Relaxed crystal structures

La3Rh6Sb5 (Pmmn), relaxed in r2SCAN:
{"group": "Pmmn", "origin": 2, "cell": {"a": 4.294, "b": 12.879, "c": 11.054}, "sites": [["La", "2a", 0.25, 0.25, 0.2429], ["La", "4e", 0.25, 0.5837, 0.2318], ["Rh", "2b", 0.25, 0.75, -0.0045], ["Rh", "2b", 0.25, 0.75, 0.5065], ["Rh", "4e", 0.25, 0.0844, 0.4965], ["Rh", "4e", 0.25, 0.5615, 0.8683], ["Sb", "2a", 0.25, 0.25, 0.6333], ["Sb", "4e", 0.25, 0.1192, 0.9927], ["Sb", "4e", 0.25, 0.5798, 0.636]]}

LaY3Sb4 (Pm-3m), relaxed in r2SCAN:
{"group": "Pm-3m", "cell": {"a": 6.306}, "sites": [["La", "1a", 0, 0, 0], ["Y", "3c", 0, 0.5, 0.5], ["Sb", "1b", 0.5, 0.5, 0.5], ["Sb", "3d", 0.5, 0, 0]]}

LaY2Pt3Sb3 (P3m1), relaxed in r2SCAN:
{"group": "P3m1", "cell": {"a": 4.689, "c": 11.715}, "sites": [["La", "1a", 0, 0, 0], ["Y", "1c", "2/3", "1/3", 0.337], ["Y", "1b", "1/3", "2/3", 0.6603], ["Pt", "1a", 0, 0, 0.258], ["Pt", "1c", "2/3", "1/3", 0.5798], ["Pt", "1b", "1/3", "2/3", 0.8974], ["Sb", "1a", 0, 0, 0.4997], ["Sb", "1c", "2/3", "1/3", 0.8227], ["Sb", "1b", "1/3", "2/3", 0.1772]]}

LaAl4Sb5 (P3m1), relaxed in r2SCAN:
{"group": "P3m1", "cell": {"a": 4.417, "c": 18.342}, "sites": [["La", "1c", "2/3", "1/3", 0], ["Sb", "1a", 0, 0, 0.0942], ["Al", "1a", 0, 0, 0.2372], ["Sb", "1b", "1/3", "2/3", 0.2846], ["Al", "1b", "1/3", "2/3", 0.4296], ["Sb", "1c", "2/3", "1/3", 0.4778], ["Al", "1c", "2/3", "1/3", 0.6229], ["Sb", "1a", 0, 0, 0.6709], ["Al", "1a", 0, 0, 0.8157], ["Sb", "1b", "1/3", "2/3", 0.8703]]}

LaAl4Sb5 (P3m1), relaxed in r2SCAN:
{"group": "P3m1", "cell": {"a": 4.409, "c": 109.151}, "sites": [["Sb", "1a", 0, 0, 0], ["Al", "1a", 0, 0, 0.0241], ["Sb", "1b", "1/3", "2/3", 0.0321], ["Al", "1b", "1/3", "2/3", 0.0566], ["Sb", "1c", "2/3", "1/3", 0.0647], ["Al", "1c", "2/3", "1/3", 0.0892], ["Sb", "1a", 0, 0, 0.0972], ["Al", "1a", 0, 0, 0.1217], ["Sb", "1b", "1/3", "2/3", 0.1297], ["Al", "1b", "1/3", "2/3", 0.1542], ["Sb", "1c", "2/3", "1/3", 0.1622], ["Al", "1c", "2/3", "1/3", 0.1867], ["Sb", "1a", 0, 0, 0.1947], ["Al", "1a", 0, 0, 0.2192], ["Sb", "1b", "1/3", "2/3", 0.2273], ["Al", "1b", "1/3", "2/3", 0.2517], ["Sb", "1c", "2/3", "1/3", 0.2598], ["Al", "1c", "2/3", "1/3", 0.2843], ["Sb", "1a", 0, 0, 0.2923], ["Al", "1a", 0, 0, 0.3168], ["Sb", "1b", "1/3", "2/3", 0.3248], ["Al", "1b", "1/3", "2/3", 0.3493], ["Sb", "1c", "2/3", "1/3", 0.3573], ["Al", "1c", "2/3", "1/3", 0.3818], ["Sb", "1a", 0, 0, 0.3898], ["Al", "1a", 0, 0, 0.4143], ["Sb", "1b", "1/3", "2/3", 0.4223], ["Al", "1b", "1/3", "2/3", 0.4468], ["Sb", "1c", "2/3", "1/3", 0.4549], ["Al", "1c", "2/3", "1/3", 0.4793], ["Sb", "1a", 0, 0, 0.4874], ["Al", "1a", 0, 0, 0.5119], ["Sb", "1b", "1/3", "2/3", 0.5199], ["Al", "1b", "1/3", "2/3", 0.5444], ["Sb", "1c", "2/3", "1/3", 0.5524], ["Al", "1c", "2/3", "1/3", 0.5769], ["Sb", "1a", 0, 0, 0.5849], ["Al", "1a", 0, 0, 0.6094], ["Sb", "1b", "1/3", "2/3", 0.6174], ["Al", "1b", "1/3", "2/3", 0.6419], ["Sb", "1c", "2/3", "1/3", 0.6499], ["Al", "1c", "2/3", "1/3", 0.6744], ["Sb", "1a", 0, 0, 0.6825], ["Al", "1a", 0, 0, 0.707], ["Sb", "1b", "1/3", "2/3", 0.715], ["Al", "1b", "1/3", "2/3", 0.7395], ["Sb", "1c", "2/3", "1/3", 0.7474], ["Al", "1c", "2/3", "1/3", 0.7718], ["Sb", "1a", 0, 0, 0.78], ["La", "1b", "1/3", "2/3", 0.8006], ["Sb", "1c", "2/3", "1/3", 0.8177], ["La", "1a", 0, 0, 0.8363], ["Sb", "1b", "1/3", "2/3", 0.8541], ["La", "1c", "2/3", "1/3", 0.8724], ["Sb", "1a", 0, 0, 0.8904], ["La", "1b", "1/3", "2/3", 0.9086], ["Sb", "1c", "2/3", "1/3", 0.9268], ["La", "1a", 0, 0, 0.9449], ["Sb", "1b", "1/3", "2/3", 0.9633], ["La", "1c", "2/3", "1/3", 0.9815]]}

La3Al12Sb14 (P-3m1), no spin, relaxed in r2SCAN:
{"group": "P-3m1", "cell": {"a": 4.407, "c": 52.082}, "sites": [["La", "1a", 0, 0, 0], ["Sb", "2d", "1/3", "2/3", 0.0381], ["La", "2d", "2/3", "1/3", 0.0739], ["Sb", "2c", 0, 0, 0.117], ["Al", "2d", "1/3", "2/3", 0.1349], ["Sb", "2d", "1/3", "2/3", 0.1859], ["Al", "2d", "2/3", "1/3", 0.2027], ["Sb", "2d", "2/3", "1/3", 0.2538], ["Al", "2c", 0, 0, 0.2709], ["Sb", "2c", 0, 0, 0.322], ["Al", "2d", "1/3", "2/3", 0.3391], ["Sb", "2d", "1/3", "2/3", 0.3901], ["Al", "2d", "2/3", "1/3", 0.4071], ["Sb", "2d", "2/3", "1/3", 0.4582], ["Al", "2c", 0, 0, 0.4751]]}

La6Ga24Sb29 (P-3m1), relaxed in r2SCAN:
{"group": "P-3m1", "cell": {"a": 4.389, "c": 106.001}, "sites": [["Sb", "1a", 0, 0, 0], ["La", "2d", "1/3", "2/3", 0.0187], ["Sb", "2d", "2/3", "1/3", 0.0376], ["La", "2c", 0, 0, 0.056], ["Sb", "2d", "1/3", "2/3", 0.0752], ["La", "2d", "2/3", "1/3", 0.0929], ["Sb", "2c", 0, 0, 0.1142], ["Ga", "2d", "1/3", "2/3", 0.1231], ["Sb", "2d", "1/3", "2/3", 0.1481], ["Ga", "2d", "2/3", "1/3", 0.1561], ["Sb", "2d", "2/3", "1/3", 0.1811], ["Ga", "2c", 0, 0, 0.1893], ["Sb", "2c", 0, 0, 0.2143], ["Ga", "2d", "1/3", "2/3", 0.2225], ["Sb", "2d", "1/3", "2/3", 0.2475], ["Ga", "2d", "2/3", "1/3", 0.2556], ["Sb", "2d", "2/3", "1/3", 0.2807], ["Ga", "2c", 0, 0, 0.2889], ["Sb", "2c", 0, 0, 0.3139], ["Ga", "2d", "1/3", "2/3", 0.3221], ["Sb", "2d", "1/3", "2/3", 0.3471], ["Ga", "2d", "2/3", "1/3", 0.3553], ["Sb", "2d", "2/3", "1/3", 0.3803], ["Ga", "2c", 0, 0, 0.3885], ["Sb", "2c", 0, 0, 0.4135], ["Ga", "2d", "1/3", "2/3", 0.4217], ["Sb", "2d", "1/3", "2/3", 0.4467], ["Ga", "2d", "2/3", "1/3", 0.455], ["Sb", "2d", "2/3", "1/3", 0.48], ["Ga", "2c", 0, 0, 0.4883]]}

La6Ga24Sb29 (P-3m1), relaxed in PBEsol:
{"group": "P-3m1", "cell": {"a": 4.364, "c": 105.13}, "sites": [["Sb", "1a", 0, 0, 0], ["La", "2d", "1/3", "2/3", 0.0184], ["Sb", "2d", "2/3", "1/3", 0.0371], ["La", "2c", 0, 0, 0.0552], ["Sb", "2d", "1/3", "2/3", 0.0742], ["La", "2d", "2/3", "1/3", 0.0918], ["Sb", "2c", 0, 0, 0.1123], ["Ga", "2d", "1/3", "2/3", 0.1212], ["Sb", "2d", "1/3", "2/3", 0.1463], ["Ga", "2d", "2/3", "1/3", 0.1543], ["Sb", "2d", "2/3", "1/3", 0.1795], ["Ga", "2c", 0, 0, 0.1876], ["Sb", "2c", 0, 0, 0.2128], ["Ga", "2d", "1/3", "2/3", 0.221], ["Sb", "2d", "1/3", "2/3", 0.2461], ["Ga", "2d", "2/3", "1/3", 0.2543], ["Sb", "2d", "2/3", "1/3", 0.2795], ["Ga", "2c", 0, 0, 0.2877], ["Sb", "2c", 0, 0, 0.3128], ["Ga", "2d", "1/3", "2/3", 0.321], ["Sb", "2d", "1/3", "2/3", 0.3462], ["Ga", "2d", "2/3", "1/3", 0.3544], ["Sb", "2d", "2/3", "1/3", 0.3796], ["Ga", "2c", 0, 0, 0.3878], ["Sb", "2c", 0, 0, 0.413], ["Ga", "2d", "1/3", "2/3", 0.4213], ["Sb", "2d", "1/3", "2/3", 0.4464], ["Ga", "2d", "2/3", "1/3", 0.4547], ["Sb", "2d", "2/3", "1/3", 0.4798], ["Ga", "2c", 0, 0, 0.4883]]}

La6Al6Sn36Sb11 (P-3m1), relaxed in r2SCAN:
{"group": "P-3m1", "cell": {"a": 4.587, "c": 109.968}, "sites": [["Sb", "1a", 0, 0, 0], ["La", "2d", "1/3", "2/3", 0.0173], ["Sb", "2d", "2/3", "1/3", 0.0348], ["La", "2c", 0, 0, 0.0518], ["Sb", "2d", "1/3", "2/3", 0.0697], ["La", "2d", "2/3", "1/3", 0.0862], ["Sb", "2c", 0, 0, 0.1054], ["Al", "2d", "1/3", "2/3", 0.113], ["Sb", "2d", "1/3", "2/3", 0.1371], ["Al", "2d", "2/3", "1/3", 0.1444], ["Sb", "2d", "2/3", "1/3", 0.1686], ["Al", "2c", 0, 0, 0.1761], ["Sn", "2c", 0, 0, 0.2005], ["Sn", "2d", "1/3", "2/3", 0.2095], ["Sn", "2d", "1/3", "2/3", 0.2353], ["Sn", "2d", "2/3", "1/3", 0.2442], ["Sn", "2d", "2/3", "1/3", 0.27], ["Sn", "2c", 0, 0, 0.279], ["Sn", "2c", 0, 0, 0.3048], ["Sn", "2d", "1/3", "2/3", 0.3137], ["Sn", "2d", "1/3", "2/3", 0.3395], ["Sn", "2d", "2/3", "1/3", 0.3484], ["Sn", "2d", "2/3", "1/3", 0.3742], ["Sn", "2c", 0, 0, 0.3831], ["Sn", "2c", 0, 0, 0.4089], ["Sn", "2d", "1/3", "2/3", 0.4177], ["Sn", "2d", "1/3", "2/3", 0.4436], ["Sn", "2d", "2/3", "1/3", 0.4524], ["Sn", "2d", "2/3", "1/3", 0.4782], ["Sn", "2c", 0, 0, 0.4871]]}

La6Al14Sn20Sb19 (P-3m1), relaxed in r2SCAN:
{"group": "P-3m1", "cell": {"a": 4.505, "c": 108.549}, "sites": [["Sb", "1a", 0, 0, 0], ["La", "2d", "1/3", "2/3", 0.0178], ["Sb", "2d", "2/3", "1/3", 0.0359], ["La", "2c", 0, 0, 0.0534], ["Sb", "2d", "1/3", "2/3", 0.0718], ["La", "2d", "2/3", "1/3", 0.0887], ["Sb", "2c", 0, 0, 0.1086], ["Al", "2d", "1/3", "2/3", 0.1164], ["Sb", "2d", "1/3", "2/3", 0.1409], ["Al", "2d", "2/3", "1/3", 0.1484], ["Sb", "2d", "2/3", "1/3", 0.173], ["Al", "2c", 0, 0, 0.1808], ["Sb", "2c", 0, 0, 0.2054], ["Al", "2d", "1/3", "2/3", 0.2132], ["Sb", "2d", "1/3", "2/3", 0.2378], ["Al", "2d", "2/3", "1/3", 0.2455], ["Sb", "2d", "2/3", "1/3", 0.2701], ["Al", "2c", 0, 0, 0.2779], ["Sb", "2c", 0, 0, 0.3025], ["Al", "2d", "1/3", "2/3", 0.3103], ["Sn", "2d", "1/3", "2/3", 0.335], ["Sn", "2d", "2/3", "1/3", 0.3448], ["Sn", "2d", "2/3", "1/3", 0.3708], ["Sn", "2c", 0, 0, 0.3804], ["Sn", "2c", 0, 0, 0.4064], ["Sn", "2d", "1/3", "2/3", 0.4159], ["Sn", "2d", "1/3", "2/3", 0.442], ["Sn", "2d", "2/3", "1/3", 0.4515], ["Sn", "2d", "2/3", "1/3", 0.4775], ["Sn", "2c", 0, 0, 0.487]]}

La6Al16Sn16Sb21 (P-3m1), relaxed in r2SCAN:
{"group": "P-3m1", "cell": {"a": 4.484, "c": 108.248}, "sites": [["Sb", "1a", 0, 0, 0], ["La", "2d", "1/3", "2/3", 0.0179], ["Sb", "2d", "2/3", "1/3", 0.0361], ["La", "2c", 0, 0, 0.0538], ["Sb", "2d", "1/3", "2/3", 0.0722], ["La", "2d", "2/3", "1/3", 0.0893], ["Sb", "2c", 0, 0, 0.1095], ["Al", "2d", "1/3", "2/3", 0.1174], ["Sb", "2d", "1/3", "2/3", 0.142], ["Al", "2d", "2/3", "1/3", 0.1496], ["Sb", "2d", "2/3", "1/3", 0.1743], ["Al", "2c", 0, 0, 0.1822], ["Sb", "2c", 0, 0, 0.2068], ["Al", "2d", "1/3", "2/3", 0.2147], ["Sb", "2d", "1/3", "2/3", 0.2394], ["Al", "2d", "2/3", "1/3", 0.2472], ["Sb", "2d", "2/3", "1/3", 0.2719], ["Al", "2c", 0, 0, 0.2797], ["Sb", "2c", 0, 0, 0.3044], ["Al", "2d", "1/3", "2/3", 0.3122], ["Sb", "2d", "1/3", "2/3", 0.3369], ["Al", "2d", "2/3", "1/3", 0.3448], ["Sn", "2d", "2/3", "1/3", 0.3697], ["Sn", "2c", 0, 0, 0.3796], ["Sn", "2c", 0, 0, 0.4057], ["Sn", "2d", "1/3", "2/3", 0.4154], ["Sn", "2d", "1/3", "2/3", 0.4415], ["Sn", "2d", "2/3", "1/3", 0.4512], ["Sn", "2d", "2/3", "1/3", 0.4773], ["Sn", "2c", 0, 0, 0.4869]]}

La6Al14Sn18Ge2Sb19 (P-3m1), relaxed in r2SCAN:
{"group": "P-3m1", "cell": {"a": 4.483, "c": 108.15}, "sites": [["Sb", "1a", 0, 0, 0], ["La", "2d", "1/3", "2/3", 0.018], ["Sb", "2d", "2/3", "1/3", 0.0361], ["La", "2c", 0, 0, 0.0538], ["Sb", "2d", "1/3", "2/3", 0.0723], ["La", "2d", "2/3", "1/3", 0.0894], ["Sb", "2c", 0, 0, 0.1096], ["Al", "2d", "1/3", "2/3", 0.1176], ["Sb", "2d", "1/3", "2/3", 0.1422], ["Al", "2d", "2/3", "1/3", 0.1499], ["Sb", "2d", "2/3", "1/3", 0.1746], ["Al", "2c", 0, 0, 0.1825], ["Sb", "2c", 0, 0, 0.2071], ["Al", "2d", "1/3", "2/3", 0.215], ["Sb", "2d", "1/3", "2/3", 0.2397], ["Al", "2d", "2/3", "1/3", 0.2475], ["Sb", "2d", "2/3", "1/3", 0.2722], ["Al", "2c", 0, 0, 0.2801], ["Sb", "2c", 0, 0, 0.3048], ["Al", "2d", "1/3", "2/3", 0.3126], ["Ge", "2d", "1/3", "2/3", 0.3357], ["Sn", "2d", "2/3", "1/3", 0.3434], ["Sn", "2d", "2/3", "1/3", 0.3697], ["Sn", "2c", 0, 0, 0.3795], ["Sn", "2c", 0, 0, 0.4056], ["Sn", "2d", "1/3", "2/3", 0.4154], ["Sn", "2d", "1/3", "2/3", 0.4415], ["Sn", "2d", "2/3", "1/3", 0.4512], ["Sn", "2d", "2/3", "1/3", 0.4773], ["Sn", "2c", 0, 0, 0.4869]]}

La6Al14Sn18Ge2Sb19 (P-3m1), relaxed in PBEsol:
{"group": "P-3m1", "cell": {"a": 4.457, "c": 107.249}, "sites": [["Sb", "1a", 0, 0, 0], ["La", "2d", "1/3", "2/3", 0.0177], ["Sb", "2d", "2/3", "1/3", 0.0356], ["La", "2c", 0, 0, 0.053], ["Sb", "2d", "1/3", "2/3", 0.0712], ["La", "2d", "2/3", "1/3", 0.0881], ["Sb", "2c", 0, 0, 0.1076], ["Al", "2d", "1/3", "2/3", 0.1155], ["Sb", "2d", "1/3", "2/3", 0.1402], ["Al", "2d", "2/3", "1/3", 0.1479], ["Sb", "2d", "2/3", "1/3", 0.1727], ["Al", "2c", 0, 0, 0.1806], ["Sb", "2c", 0, 0, 0.2054], ["Al", "2d", "1/3", "2/3", 0.2133], ["Sb", "2d", "1/3", "2/3", 0.2381], ["Al", "2d", "2/3", "1/3", 0.246], ["Sb", "2d", "2/3", "1/3", 0.2708], ["Al", "2c", 0, 0, 0.2787], ["Sb", "2c", 0, 0, 0.3035], ["Al", "2d", "1/3", "2/3", 0.3114], ["Ge", "2d", "1/3", "2/3", 0.3347], ["Sn", "2d", "2/3", "1/3", 0.3423], ["Sn", "2d", "2/3", "1/3", 0.3688], ["Sn", "2c", 0, 0, 0.3787], ["Sn", "2c", 0, 0, 0.4049], ["Sn", "2d", "1/3", "2/3", 0.4148], ["Sn", "2d", "1/3", "2/3", 0.4411], ["Sn", "2d", "2/3", "1/3", 0.4509], ["Sn", "2d", "2/3", "1/3", 0.4771], ["Sn", "2c", 0, 0, 0.4869]]}
